Relaxed structures: Ba2SiSSe3

In Ba2SiSSe3, every S atom was replaced by O or Te. Each began in the structure of Ba2SiSSe3, and the atoms and the lattice relaxed within its symmetry.

Ba2SiSSe3 (P21/m), relaxed in PBEsol (VASP):
{"group": "P2_1/m", "cell": {"a": 6.768, "b": 6.949, "c": 9.035, "beta": 109.5}, "sites": [["Ba", "2e", 0.2047, 0.25, 0.4166], ["Ba", "2e", 0.284, 0.25, 0.9571], ["S", "2e", 0.1394, 0.75, 0.9607], ["Se", "2e", 0.0953, 0.75, 0.3644], ["Se", "4f", 0.4835, 0.5078, 0.7253], ["Si", "2e", 0.2991, 0.75, 0.2073]]}

Ba2SiOSe3 (P21/m), unstable to distortion according to a learned potential, relaxed in PBEsol (VASP):
{"group": "P2_1/m", "cell": {"a": 6.666, "b": 6.92, "c": 9.174, "beta": 105.18}, "sites": [["Ba", "2e", 0.2375, 0.25, 0.9518], ["Ba", "2e", 0.2678, 0.25, 0.459], ["O", "2e", 0.1282, 0.75, 0.0346], ["Se", "2e", 0.1235, 0.75, 0.3905], ["Se", "4f", 0.4932, 0.5102, 0.7552], ["Si", "2e", 0.2894, 0.75, 0.1994]]}

Ba2SiOSe3 (P21/m), unstable to distortion according to a learned potential, relaxed in r2SCAN (VASP):
{"group": "P2_1/m", "cell": {"a": 6.784, "b": 7.026, "c": 9.298, "beta": 104.88}, "sites": [["Ba", "2e", 0.2377, 0.25, 0.952], ["Ba", "2e", 0.267, 0.25, 0.4601], ["O", "2e", 0.1279, 0.75, 0.0388], ["Se", "2e", 0.1183, 0.75, 0.3866], ["Se", "4f", 0.4979, 0.0056, 0.2434], ["Si", "2e", 0.2847, 0.75, 0.1998]]}

Ba2SiTeSe3 (P21/m), relaxed in PBEsol (VASP):
{"group": "P2_1/m", "cell": {"a": 7.006, "b": 7.02, "c": 9.221, "beta": 108.2}, "sites": [["Ba", "2e", 0.2254, 0.25, 0.4338], ["Ba", "2e", 0.2959, 0.25, 0.9535], ["Se", "2e", 0.0824, 0.75, 0.3636], ["Se", "4f", 0.4986, 0.5065, 0.7257], ["Si", "2e", 0.294, 0.75, 0.2205], ["Te", "2e", 0.1406, 0.75, 0.9336]]}
